Relaxed structures from a DFT study of these cases:
- bis(ethylcyclopentadienyl)ruthenium adsorbed on a full inhibitor layer of CF3COOH (bound by CF3COOH + OH* → C2O2F3* + H2O; 3.4 per nm²) on amorphous SiO2 with 4.1 OH per nm²
- the reaction [C2F3O2]* + Ru(EtCp)2 → EtCp* + [C2F3O2]Ru(EtCp) (Ru(EtCp)2 = bis(ethylcyclopentadienyl)ruthenium) at a full inhibitor layer of CF3COOH (bound by CF3COOH + OH* → C2O2F3* + H2O; 3.4 per nm²) on amorphous SiO2 with 4.1 OH per nm²
- the reaction O-H* + Ru(EtCp)2 → O-Ru(EtCp)* + EtCpH (Ru(EtCp)2 = bis(ethylcyclopentadienyl)ruthenium) at a full inhibitor layer of CF3COOH (bound by CF3COOH + OH* → C2O2F3* + H2O; 3.4 per nm²) on amorphous SiO2 with 4.1 OH per nm²
- bis(ethylcyclopentadienyl)ruthenium adsorbed on a full inhibitor layer of CF3COOH (bound by CF3COOH + OH* → C2O2F3* + H2O; 3.4 per nm²), less one molecule per cell, on amorphous SiO2 with 4.1 OH per nm²
- the reaction [C2F3O2]* + Ru(EtCp)2 → EtCp* + [C2F3O2]Ru(EtCp) (Ru(EtCp)2 = bis(ethylcyclopentadienyl)ruthenium) at a full inhibitor layer of CF3COOH (bound by CF3COOH + OH* → C2O2F3* + H2O; 3.4 per nm²), less one molecule per cell, on amorphous SiO2 with 4.1 OH per nm²
- the reaction O-H* + Ru(EtCp)2 → O-Ru(EtCp)* + EtCpH (Ru(EtCp)2 = bis(ethylcyclopentadienyl)ruthenium) at a full inhibitor layer of CF3COOH (bound by CF3COOH + OH* → C2O2F3* + H2O; 3.4 per nm²), less one molecule per cell, on amorphous SiO2 with 4.1 OH per nm²

They can include metastable forms and reference structures, such as a clean host or a free molecule. Learned potentials proposed many of the starting structures, and made any amorphous part.

A slab (C24F15H25O65RuSi29), relaxed in r2SCAN+rVV10 with the first 34 atoms held:
159
Lattice="12.0481 0 0 -0.1842 12.0409 0 0 0 30" pbc="T T F"
H 6.495 8.504 6
H 1.397 2.37 6.221
H 5.891 4.253 6.189
H 11.44 11.547 6.236
O 0.269 11.591 6.618
O 0.771 2.226 6.933
O 8.161 3.645 7.092
H 10.633 4.226 7.212
Si 6.606 3.958 7.436
Si 6.571 8.685 7.449
Si 0.771 0.764 7.654
O 7.192 10.182 7.744
H 2.94 4.14 7.884
Si 9.444 3.98 8.027
O 5.941 2.668 8.148
O 7.549 7.546 8.092
O 5.076 8.57 8.086
O 2.237 0.405 8.21
O 6.488 5.182 8.481
O 9.145 0.083 8.704
O 11.695 0.874 8.784
O 9.067 5.368 8.81
O 3.884 10.753 8.875
O 9.703 2.679 8.951
Si 7.654 6.183 8.968
Si 7.948 10.878 9.001
Si 3.326 0.06 9.346
Si 10.2 1.178 9.301
Si 4.285 9.267 9.312
O 8.806 9.659 9.647
O 2.968 8.441 9.835
O 6.863 11.426 10.101
O 5.329 9.28 10.562
O 2.308 11.819 10.685
Si 3.004 4.302 9.327
O 3.005 5.897 9.461
O 4.472 1.163 9.658
Si 5.349 2.52 9.655
O 4.372 3.75 9.986
O 1.793 3.591 10.135
O 7.325 6.449 10.523
Si 2.841 7.022 10.578
O 6.533 2.638 10.767
O 10.337 1.113 10.909
Si 9.202 9.484 11.215
O 1.4 6.772 11.288
O 10.683 10.023 11.48
O 11.739 3.296 11.561
O 4.128 7.032 11.581
O 9.035 3.192 11.749
Si 1.314 3.32 11.664
O 9.02 7.972 11.737
Si 7.112 11.491 11.71
Si 10.455 2.393 11.91
Si 4.974 8.392 11.921
Si 7.595 2.47 11.967
Si 7.685 7.08 11.957
Si 2.008 0.294 12.136
O 7.912 0.889 12.083
O 8.187 10.375 12.093
O 1.964 1.926 12.202
O 0.323 11.81 12.327
O 6.413 7.935 12.509
O 1.745 4.576 12.621
O 5.883 11.279 12.747
Si 1.213 6.112 12.772
Si 11.405 10.627 12.792
O 4.01 9.244 12.891
O 8.033 5.929 13.031
O 2.784 11.61 13.215
O 10.713 1.868 13.414
O 11.753 6.051 13.413
O 0.163 9.37 13.397
O 7.056 2.871 13.453
O 1.93 7.256 13.683
O 10.331 11.302 13.83
Si 3.352 10.283 13.951
Si 10.221 0.735 14.43
Si 1.128 8.503 14.369
Si 5.873 11.387 14.379
Si 8.595 5.628 14.503
O 9.23 4.151 14.587
F 4.731 5.248 14.591
O 6.133 0.879 14.831
O 8.701 1.102 14.841
Si 7.325 1.951 14.763
Si 11.318 6.491 14.924
O 2.251 9.535 14.871
O 7.197 10.549 14.946
O 4.531 10.744 14.944
O 9.725 6.695 14.963
O 1.073 0.561 15.217
O 0.1 7.792 15.418
H 9.502 3.845 15.477
O 7.294 5.68 15.536
O 6.53 7.805 15.484
O 1.767 5.045 15.555
C 6.352 6.628 15.575
F 9.376 9.308 15.605
C 4.951 5.99 15.69
F 4.021 6.93 15.76
O 10.989 0.803 15.902
O 11.628 5.285 16.046
C 0.229 0.517 16.067
O 7.115 2.803 16.166
C 0.822 4.852 16.264
C 7.357 10.425 16.266
C 8.679 9.728 16.656
F 4.867 5.198 16.76
H 4.108 9.169 16.93
O 9.127 3.257 17.084
O 6.619 10.849 17.106
C 7.934 3.103 17.154
F 9.43 10.617 17.326
F 0.412 10.711 17.428
C 0.548 0.01 17.492
F 0.083 2.99 17.515
F 8.447 8.692 17.464
C 0.908 4.05 17.578
H 2.222 7.328 17.558
F 2.142 3.619 17.782
C 3.466 9.179 17.795
F 1.732 0.466 17.888
C 2.468 8.21 18.13
F 11.676 0.355 18.389
F 5.909 3.042 18.436
C 7.211 3.295 18.509
F 0.534 4.812 18.608
H 6.511 7.202 18.627
C 3.474 10.172 18.819
H 4.124 11.034 18.844
F 7.387 4.558 18.907
F 7.76 2.48 19.411
H 4.641 5.406 19.417
C 1.87 8.608 19.365
C 5.918 7.248 19.529
H 7.022 9.842 19.491
Ru 3.996 8.243 19.674
C 2.488 9.826 19.799
C 4.934 6.298 19.948
H 1.078 8.089 19.886
H 8.766 8.238 20.344
C 6.002 8.286 20.514
C 6.961 9.434 20.502
H 1.234 11.258 20.732
H 3.698 0.22 20.829
C 8.355 9.023 20.981
H 9.042 9.871 20.958
C 2.091 10.626 20.999
H 6.569 10.235 21.136
C 4.406 6.741 21.2
C 5.067 7.958 21.55
C 3.206 11.503 21.553
H 3.647 6.239 21.779
H 1.733 9.942 21.773
H 4.082 10.898 21.793
H 8.321 8.638 22.002
H 4.899 8.536 22.447
H 2.883 12.022 22.457

A slab (C24F15H25O65RuSi29), relaxed in r2SCAN+rVV10 with the first 34 atoms held:
159
Lattice="12.0481 0 0 -0.1842 12.0409 0 0 0 30" pbc="T T F"
H 6.495 8.504 6
H 1.397 2.37 6.221
H 5.891 4.253 6.189
H 11.44 11.547 6.236
O 0.269 11.591 6.618
O 0.771 2.226 6.933
O 8.161 3.645 7.092
H 10.633 4.226 7.212
Si 6.606 3.958 7.436
Si 6.571 8.685 7.449
Si 0.771 0.764 7.654
O 7.192 10.182 7.744
H 2.94 4.14 7.884
Si 9.444 3.98 8.027
O 5.941 2.668 8.148
O 7.549 7.546 8.092
O 5.076 8.57 8.086
O 2.237 0.405 8.21
O 6.488 5.182 8.481
O 9.145 0.083 8.704
O 11.695 0.874 8.784
O 9.067 5.368 8.81
O 3.884 10.753 8.875
O 9.703 2.679 8.951
Si 7.654 6.183 8.968
Si 7.948 10.878 9.001
Si 3.326 0.06 9.346
Si 10.2 1.178 9.301
Si 4.285 9.267 9.312
O 8.806 9.659 9.647
O 2.968 8.441 9.835
O 6.863 11.426 10.101
O 5.329 9.28 10.562
O 2.308 11.819 10.685
Si 3.007 4.297 9.327
O 3.01 5.892 9.458
O 4.468 1.164 9.656
Si 5.349 2.518 9.655
O 4.376 3.749 9.986
O 1.799 3.585 10.14
O 7.332 6.436 10.528
Si 2.846 7.022 10.569
O 6.525 2.626 10.774
O 10.329 1.107 10.906
Si 9.187 9.484 11.225
O 1.391 6.794 11.253
O 11.717 3.295 11.518
O 10.662 10.023 11.524
O 4.122 7.029 11.582
Si 1.288 3.311 11.656
O 9.016 7.968 11.738
Si 7.096 11.496 11.708
O 9.015 3.189 11.751
Si 10.439 2.394 11.895
Si 4.975 8.388 11.918
Si 7.582 2.455 11.978
Si 7.687 7.072 11.964
Si 1.993 0.279 12.137
O 7.926 0.88 12.076
O 8.151 10.36 12.094
O 1.935 1.916 12.208
O 0.31 11.801 12.349
O 6.411 7.926 12.5
O 1.682 4.58 12.617
Si 1.146 6.119 12.71
O 5.836 11.339 12.718
Si 11.402 10.612 12.835
O 4.01 9.249 12.881
O 8.037 5.931 13.051
O 2.732 11.588 13.249
O 11.667 6.13 13.293
O 10.731 1.875 13.391
O 0.177 9.354 13.418
O 7.019 2.834 13.461
O 1.891 7.174 13.704
O 10.343 11.311 13.872
Si 3.339 10.257 13.962
Si 10.248 0.761 14.43
Si 1.117 8.453 14.386
Si 5.854 11.398 14.355
O 9.157 4.042 14.524
Si 8.58 5.548 14.509
O 8.712 1.086 14.81
Si 7.342 1.942 14.787
O 7.17 10.495 14.797
O 6.153 0.862 14.882
Si 11.349 6.398 14.881
F 9.222 9.015 14.914
O 2.283 9.443 14.878
O 4.518 10.755 14.938
O 9.758 6.503 15.062
H 9.552 3.76 15.373
O 0.074 7.726 15.415
O 6.47 7.696 15.365
O 7.278 5.596 15.549
O 11.937 5.051 15.629
C 6.339 6.541 15.639
F 4.806 4.714 15.738
F 3.99 6.718 15.744
O 11.029 0.991 15.863
O 0.522 11.579 15.927
C 7.605 10.356 16.047
C 8.874 9.48 16.111
O 7.162 2.781 16.205
C 5.002 5.964 16.17
C 11.944 0.232 16.464
F 9.893 10.231 16.576
C 0.505 4.713 16.773
O 1.21 3.761 16.876
H 4.456 9.188 16.894
O 9.205 3.259 17.043
F 8.71 8.465 16.955
O 7.145 10.859 17.028
C 8.006 3.176 17.138
H 5.365 0.597 17.265
F 5.011 5.961 17.503
H 1.893 9.793 17.476
F 11.125 6.328 17.804
C 4.003 9.153 17.871
C 11.814 0.379 18.001
C 0.235 5.66 17.968
H 2.89 1.239 18.105
F 1.224 6.553 18.057
C 2.644 9.472 18.18
C 5.021 0.579 18.286
F 10.529 0.346 18.373
F 0.28 1.552 18.388
F 5.996 3.473 18.411
C 7.31 3.609 18.452
F 0.229 11.439 18.615
C 3.706 0.908 18.731
F 7.604 4.902 18.666
F 0.169 4.971 19.097
C 4.66 8.805 19.09
H 5.697 8.518 19.194
Ru 3.96 10.863 19.214
C 5.796 0.215 19.43
H 6.645 11.943 19.422
F 7.801 2.893 19.461
C 2.469 9.316 19.589
H 1.552 9.477 20.139
C 3.651 0.743 20.152
C 3.716 8.905 20.162
H 2.235 3.112 20.298
C 4.952 0.322 20.578
H 1.57 0.713 20.596
C 2.496 1.088 21.036
H 4.355 6.418 21.16
C 2.385 2.6 21.251
H 2.669 6.756 21.544
H 5.237 0.117 21.599
C 3.953 8.51 21.582
H 3.296 2.997 21.702
C 3.699 7.015 21.797
H 1.545 2.846 21.903
H 4.981 8.755 21.861
H 2.615 0.579 21.997
H 3.301 9.097 22.237
H 3.878 6.728 22.835

A slab (C24F15H25O65RuSi29), relaxed in r2SCAN+rVV10 with the first 34 atoms held:
159
Lattice="12.0481 0 0 -0.1842 12.0409 0 0 0 30" pbc="T T F"
H 6.495 8.504 6
H 1.397 2.37 6.221
H 5.891 4.253 6.189
H 11.44 11.547 6.236
O 0.269 11.591 6.618
O 0.771 2.226 6.933
O 8.161 3.645 7.092
H 10.633 4.226 7.212
Si 6.606 3.958 7.436
Si 6.571 8.685 7.449
Si 0.771 0.764 7.654
O 7.192 10.182 7.744
H 2.94 4.14 7.884
Si 9.444 3.98 8.027
O 5.941 2.668 8.148
O 7.549 7.546 8.092
O 5.076 8.57 8.086
O 2.237 0.405 8.21
O 6.488 5.182 8.481
O 9.145 0.083 8.704
O 11.695 0.874 8.784
O 9.067 5.368 8.81
O 3.884 10.753 8.875
O 9.703 2.679 8.951
Si 7.654 6.183 8.968
Si 7.948 10.878 9.001
Si 3.326 0.06 9.346
Si 10.2 1.178 9.301
Si 4.285 9.267 9.312
O 8.806 9.659 9.647
O 2.968 8.441 9.835
O 6.863 11.426 10.101
O 5.329 9.28 10.562
O 2.308 11.819 10.685
Si 3.003 4.303 9.328
O 3.005 5.898 9.461
O 4.472 1.164 9.658
Si 5.349 2.521 9.656
O 4.372 3.75 9.986
O 1.793 3.597 10.144
O 7.319 6.453 10.52
Si 2.842 7.023 10.579
O 6.531 2.639 10.773
O 10.336 1.112 10.909
Si 9.205 9.479 11.212
O 1.403 6.771 11.292
O 10.691 10.01 11.464
O 11.739 3.294 11.567
O 4.129 7.033 11.582
Si 1.314 3.321 11.671
O 9.019 7.968 11.736
Si 7.116 11.489 11.712
O 9.036 3.19 11.754
Si 10.455 2.389 11.913
Si 4.974 8.393 11.921
Si 7.595 2.469 11.972
Si 7.681 7.08 11.954
Si 2.009 0.295 12.136
O 7.913 0.888 12.08
O 8.196 10.375 12.091
O 1.966 1.926 12.205
O 0.324 11.81 12.314
O 6.413 7.939 12.511
O 1.738 4.574 12.636
Si 1.209 6.113 12.776
Si 11.414 10.618 12.773
O 5.899 11.275 12.763
O 4.01 9.246 12.89
O 8.022 5.921 13.02
O 2.787 11.611 13.214
O 10.714 1.856 13.414
O 11.747 6.058 13.414
O 0.183 9.367 13.373
O 7.062 2.863 13.463
O 1.93 7.249 13.693
O 10.331 11.282 13.807
Si 3.355 10.285 13.952
Si 10.222 0.71 14.417
Si 1.132 8.505 14.365
Si 5.881 11.383 14.396
Si 8.587 5.633 14.494
O 9.241 4.168 14.58
F 4.706 5.316 14.588
O 6.137 0.877 14.85
O 8.706 1.079 14.832
Si 7.336 1.94 14.771
Si 11.296 6.514 14.915
O 9.703 6.724 14.939
O 2.254 9.535 14.872
O 4.532 10.743 14.948
O 7.201 10.552 14.983
O 1.058 0.525 15.165
O 0.085 7.81 15.407
H 9.515 3.859 15.47
O 7.279 5.673 15.522
O 6.584 7.821 15.497
C 6.367 6.649 15.572
O 1.743 5.1 15.667
C 4.943 6.063 15.68
F 4.051 7.043 15.725
F 9.406 9.356 15.694
O 10.988 0.752 15.891
C 0.23 0.466 16.031
O 11.58 5.314 16.051
O 7.189 2.785 16.186
C 0.764 4.888 16.322
C 7.33 10.407 16.305
C 8.661 9.743 16.726
F 4.812 5.292 16.758
H 4.127 9.289 17.026
O 9.224 3.226 17.062
O 6.559 10.794 17.134
C 8.05 2.987 17.17
F 0.162 2.862 17.348
F 0.425 10.636 17.347
F 9.364 10.646 17.43
C 0.394 11.977 17.437
H 2.279 7.358 17.472
F 8.434 8.692 17.516
C 0.779 4.032 17.605
F 1.775 0.374 17.808
C 3.451 9.23 17.864
F 2.021 3.783 17.988
H 11.527 7.791 18.06
C 2.473 8.215 18.102
F 11.733 0.274 18.364
C 7.349 2.904 18.544
F 6.437 3.877 18.637
F 0.124 4.633 18.597
F 6.735 1.725 18.666
H 6.46 7.162 18.735
C 3.379 10.167 18.938
H 3.991 11.05 19.044
C 11.391 7.991 19.126
H 11.068 9.029 19.224
C 1.793 8.513 19.327
F 8.229 3.04 19.524
H 4.566 5.376 19.49
H 10.589 7.349 19.494
C 5.846 7.215 19.623
H 6.966 9.794 19.59
Ru 3.92 8.214 19.724
C 2.356 9.727 19.835
H 0.883 6.673 19.863
C 0.644 7.739 19.892
C 4.851 6.269 20.024
H 8.672 8.238 20.597
C 5.908 8.258 20.605
C 6.852 9.417 20.609
H 2.055 10.221 20.748
H 0.514 7.999 20.946
C 8.219 9.041 21.182
H 8.901 9.894 21.167
H 6.413 10.231 21.194
C 4.296 6.716 21.262
C 4.949 7.935 21.62
H 3.524 6.216 21.827
H 8.13 8.692 22.213
H 4.755 8.525 22.504

A slab (C10F15H7O65Si29), relaxed in r2SCAN+rVV10 with the first 34 atoms held:
126
Lattice="12.0481 0 0 -0.1842 12.0409 0 0 0 27.5" pbc="T T F"
H 6.495 8.504 6
H 1.397 2.37 6.221
H 5.891 4.253 6.189
H 11.44 11.547 6.235
O 0.269 11.591 6.618
O 0.771 2.226 6.933
O 8.161 3.645 7.092
H 10.633 4.226 7.212
Si 6.606 3.958 7.436
Si 6.571 8.685 7.449
Si 0.771 0.764 7.654
O 7.192 10.182 7.743
H 2.94 4.14 7.884
Si 9.444 3.98 8.027
O 5.941 2.668 8.148
O 7.549 7.546 8.092
O 5.076 8.57 8.086
O 2.237 0.405 8.21
O 6.488 5.182 8.481
O 9.145 0.083 8.704
O 11.695 0.874 8.784
O 9.067 5.368 8.81
O 3.884 10.753 8.875
O 9.703 2.679 8.951
Si 7.654 6.183 8.968
Si 7.948 10.878 9
Si 3.326 0.06 9.347
Si 10.2 1.178 9.301
Si 4.285 9.267 9.312
O 8.806 9.659 9.647
O 2.968 8.441 9.835
O 6.863 11.426 10.101
O 5.329 9.28 10.562
O 2.308 11.819 10.685
Si 3.004 4.3 9.326
O 2.999 5.894 9.459
O 4.471 1.164 9.658
Si 5.349 2.521 9.655
O 4.374 3.752 9.985
O 1.795 3.579 10.131
O 7.325 6.448 10.522
Si 2.84 7.022 10.575
O 6.532 2.636 10.77
O 10.334 1.112 10.909
Si 9.199 9.485 11.216
O 1.399 6.774 11.286
O 10.679 10.024 11.487
O 11.74 3.293 11.556
O 4.129 7.03 11.574
Si 1.316 3.314 11.659
O 9.022 7.972 11.734
Si 7.107 11.492 11.711
O 9.034 3.191 11.752
Si 10.455 2.393 11.908
Si 4.977 8.386 11.92
Si 7.593 2.469 11.971
Si 7.69 7.077 11.955
Si 2.007 0.288 12.138
O 7.913 0.888 12.085
O 8.181 10.373 12.093
O 1.965 1.921 12.206
O 0.32 11.812 12.326
O 6.416 7.927 12.509
O 1.746 4.574 12.61
O 5.875 11.288 12.746
Si 1.213 6.109 12.767
Si 11.404 10.629 12.797
O 4.018 9.234 12.902
O 8.053 5.923 13.02
O 2.776 11.591 13.216
O 10.716 1.871 13.412
O 11.752 6.048 13.407
O 0.168 9.376 13.405
O 7.051 2.87 13.457
O 1.93 7.255 13.678
O 10.334 11.306 13.838
Si 3.356 10.273 13.961
Si 10.223 0.742 14.431
F 4.598 5.722 14.386
Si 1.129 8.498 14.369
Si 5.871 11.393 14.38
Si 8.586 5.614 14.501
O 9.204 4.132 14.6
O 6.135 0.882 14.838
O 8.707 1.109 14.847
Si 7.327 1.955 14.771
Si 11.322 6.475 14.924
O 2.257 9.52 14.887
O 7.203 10.56 14.928
O 4.531 10.748 14.95
O 9.727 6.662 14.982
O 1.081 0.522 15.227
O 0.1 7.781 15.417
H 9.483 3.842 15.494
O 1.78 5.031 15.475
O 7.249 5.676 15.493
O 6.628 7.845 15.506
F 9.362 9.26 15.537
C 4.92 6.152 15.619
C 6.371 6.681 15.558
O 11.001 0.822 15.898
O 11.655 5.26 16.031
F 4.085 7.126 15.962
C 0.23 0.504 16.071
O 7.133 2.799 16.182
C 0.853 4.815 16.2
C 7.38 10.416 16.245
F 4.79 5.14 16.47
C 8.715 9.728 16.599
O 9.139 3.268 17.109
O 6.655 10.823 17.102
C 7.958 3.048 17.184
F 9.501 10.65 17.188
F 0.399 10.699 17.447
C 0.533 0.002 17.502
F 0.067 2.993 17.489
C 0.979 3.979 17.489
F 8.526 8.736 17.466
F 2.186 3.442 17.578
F 1.717 0.449 17.907
F 11.656 0.352 18.387
C 7.207 3.034 18.535
F 6.233 3.95 18.526
F 0.763 4.753 18.555
F 6.666 1.831 18.729
F 8.04 3.303 19.531

A slab (C10F15H7O65Si29), relaxed in r2SCAN+rVV10 with the first 34 atoms held:
126
Lattice="12.0481 0 0 -0.1842 12.0409 0 0 0 27.5" pbc="T T F"
H 6.495 8.504 6
H 1.397 2.37 6.221
H 5.891 4.253 6.189
H 11.44 11.547 6.235
O 0.269 11.591 6.618
O 0.771 2.226 6.933
O 8.161 3.645 7.092
H 10.633 4.226 7.212
Si 6.606 3.958 7.436
Si 6.571 8.685 7.449
Si 0.771 0.764 7.654
O 7.192 10.182 7.743
H 2.94 4.14 7.884
Si 9.444 3.98 8.027
O 5.941 2.668 8.148
O 7.549 7.546 8.092
O 5.076 8.57 8.086
O 2.237 0.405 8.21
O 6.488 5.182 8.481
O 9.145 0.083 8.704
O 11.695 0.874 8.784
O 9.067 5.368 8.81
O 3.884 10.753 8.875
O 9.703 2.679 8.951
Si 7.654 6.183 8.968
Si 7.948 10.878 9
Si 3.326 0.06 9.347
Si 10.2 1.178 9.301
Si 4.285 9.267 9.312
O 8.806 9.659 9.647
O 2.968 8.441 9.835
O 6.863 11.426 10.101
O 5.329 9.28 10.562
O 2.308 11.819 10.685
Si 3.008 4.3 9.327
O 3.003 5.895 9.459
O 4.47 1.165 9.656
Si 5.351 2.52 9.655
O 4.379 3.753 9.986
O 1.801 3.579 10.135
O 7.32 6.448 10.52
Si 2.841 7.021 10.575
O 6.535 2.629 10.768
O 10.336 1.112 10.908
Si 9.194 9.483 11.219
O 1.399 6.771 11.283
O 10.671 10.021 11.499
O 11.742 3.294 11.552
O 4.128 7.032 11.577
O 9.035 3.192 11.747
Si 1.317 3.314 11.662
O 9.018 7.968 11.734
Si 7.104 11.494 11.711
Si 10.456 2.394 11.906
Si 4.975 8.388 11.922
Si 7.597 2.466 11.968
Si 7.685 7.075 11.954
Si 2.001 0.286 12.136
O 7.919 0.886 12.087
O 8.17 10.367 12.094
O 1.962 1.919 12.209
O 0.311 11.813 12.312
O 6.414 7.928 12.511
O 1.745 4.573 12.616
O 5.867 11.301 12.741
Si 1.211 6.109 12.766
Si 11.398 10.636 12.803
O 4.021 9.236 12.906
O 8.043 5.914 13.014
O 2.767 11.585 13.213
O 10.717 1.878 13.412
O 11.75 6.047 13.402
O 0.167 9.388 13.414
O 7.052 2.871 13.451
O 1.924 7.257 13.676
O 10.327 11.319 13.841
Si 3.352 10.273 13.964
Si 10.223 0.754 14.438
F 4.596 5.655 14.441
Si 1.126 8.499 14.371
Si 5.865 11.401 14.376
Si 8.583 5.61 14.492
O 9.205 4.128 14.59
O 6.139 0.888 14.84
Si 7.325 1.967 14.773
O 8.708 1.128 14.858
Si 11.315 6.475 14.917
O 2.261 9.512 14.891
O 7.195 10.559 14.91
O 4.525 10.76 14.949
O 9.721 6.662 14.965
O 1.059 0.422 15.195
O 0.093 7.78 15.414
H 9.496 3.843 15.481
O 1.772 5.043 15.526
O 7.256 5.67 15.493
O 6.599 7.83 15.53
F 9.336 9.232 15.453
C 6.364 6.661 15.58
C 4.926 6.102 15.667
O 11.011 0.84 15.899
O 11.634 5.263 16.028
F 4.074 7.057 16.017
C 0.228 0.472 16.059
O 7.082 2.837 16.161
C 0.831 4.834 16.236
C 7.401 10.418 16.224
F 4.828 5.089 16.526
C 8.736 9.713 16.537
O 9.068 3.322 17.119
F 9.56 10.627 17.091
O 6.704 10.84 17.097
C 7.869 3.209 17.15
F 8.566 8.731 17.416
C 0.559 0.021 17.501
F 0.091 2.96 17.465
C 0.924 4.015 17.538
F 0.492 10.723 17.481
F 2.157 3.574 17.725
F 1.723 0.539 17.886
F 11.671 0.349 18.383
F 5.852 3.08 18.436
C 7.08 3.582 18.429
F 6.998 4.922 18.495
F 0.56 4.762 18.582
F 7.736 3.147 19.5

A slab (C10F15H7O65Si29), relaxed in r2SCAN+rVV10 with the first 34 atoms held:
126
Lattice="12.0481 0 0 -0.1842 12.0409 0 0 0 27.5" pbc="T T F"
H 6.495 8.504 6
H 1.397 2.37 6.221
H 5.891 4.253 6.189
H 11.44 11.547 6.235
O 0.269 11.591 6.618
O 0.771 2.226 6.933
O 8.161 3.645 7.092
H 10.633 4.226 7.212
Si 6.606 3.958 7.436
Si 6.571 8.685 7.449
Si 0.771 0.764 7.654
O 7.192 10.182 7.743
H 2.94 4.14 7.884
Si 9.444 3.98 8.027
O 5.941 2.668 8.148
O 7.549 7.546 8.092
O 5.076 8.57 8.086
O 2.237 0.405 8.21
O 6.488 5.182 8.481
O 9.145 0.083 8.704
O 11.695 0.874 8.784
O 9.067 5.368 8.81
O 3.884 10.753 8.875
O 9.703 2.679 8.951
Si 7.654 6.183 8.968
Si 7.948 10.878 9
Si 3.326 0.06 9.347
Si 10.2 1.178 9.301
Si 4.285 9.267 9.312
O 8.806 9.659 9.647
O 2.968 8.441 9.835
O 6.863 11.426 10.101
O 5.329 9.28 10.562
O 2.308 11.819 10.685
Si 2.996 4.301 9.332
O 3.008 5.896 9.466
O 4.477 1.163 9.661
Si 5.353 2.523 9.663
O 4.364 3.745 9.985
O 1.784 3.612 10.162
O 7.309 6.446 10.523
Si 2.849 7.026 10.579
O 6.52 2.671 10.802
O 10.307 1.075 10.908
Si 9.227 9.473 11.204
O 1.401 6.804 11.278
O 10.73 9.962 11.433
O 11.734 3.228 11.582
O 4.128 7.038 11.589
Si 1.302 3.313 11.686
O 8.996 7.971 11.732
Si 7.119 11.463 11.71
O 9.05 3.168 11.75
Si 10.446 2.335 11.929
Si 4.952 8.416 11.927
Si 7.599 2.477 11.991
Si 7.652 7.091 11.955
Si 1.997 0.299 12.131
O 7.839 0.884 12.098
O 8.258 10.41 12.084
O 1.989 1.934 12.218
O 0.29 11.858 12.264
O 6.396 7.973 12.516
O 1.663 4.591 12.649
Si 1.141 6.137 12.736
Si 11.461 10.601 12.726
O 5.914 11.13 12.743
O 3.955 9.25 12.878
O 7.952 5.967 13.075
O 2.726 11.59 13.227
O 11.654 6.172 13.294
O 0.331 9.389 13.257
O 10.657 1.807 13.441
O 7.192 2.885 13.522
O 1.896 7.167 13.747
O 10.361 11.204 13.778
Si 3.313 10.273 13.971
Si 1.14 8.497 14.347
Si 10.207 0.612 14.417
Si 5.848 11.322 14.364
F 5.594 4.925 14.548
O 6.086 0.847 14.671
Si 8.283 6.111 14.655
O 8.67 0.922 14.802
Si 7.335 1.837 14.753
Si 11.216 6.61 14.816
O 9.656 6.934 14.839
O 2.267 9.48 14.915
O 4.483 10.767 14.946
O 7.121 10.495 15.068
O 0.963 0.053 15.267
F 0.879 3.053 15.272
O 7.125 7.076 15.33
O -0.004 7.903 15.328
O 8.527 4.745 15.433
C 5.138 5.714 15.547
F 3.827 5.794 15.452
C 5.805 7.107 15.475
O 5.17 8.107 15.6
H 7.816 4.195 15.783
O 11.57 5.311 15.779
O 10.936 0.638 15.909
F 9.437 9.613 15.981
C 0.13 0.219 16.114
O 7.148 2.641 16.181
C 7.346 10.71 16.368
C 0.958 3.58 16.51
C 0.657 5.094 16.467
F 5.464 5.122 16.706
C 8.535 9.894 16.926
F 2.172 3.352 16.986
O 1.359 5.904 16.98
O 6.727 11.456 17.071
F 0.063 2.946 17.283
C 7.582 2.218 17.415
F 8.088 8.744 17.445
C 0.229 11.918 17.593
O 8.697 1.919 17.676
F 0.17 10.579 17.709
F 1.64 0.275 17.921
F 5.267 1.926 17.908
F 9.133 10.588 17.887
F 11.588 0.414 18.432
C 6.431 2.289 18.443
F 6.326 3.564 18.863
F 6.698 1.519 19.484
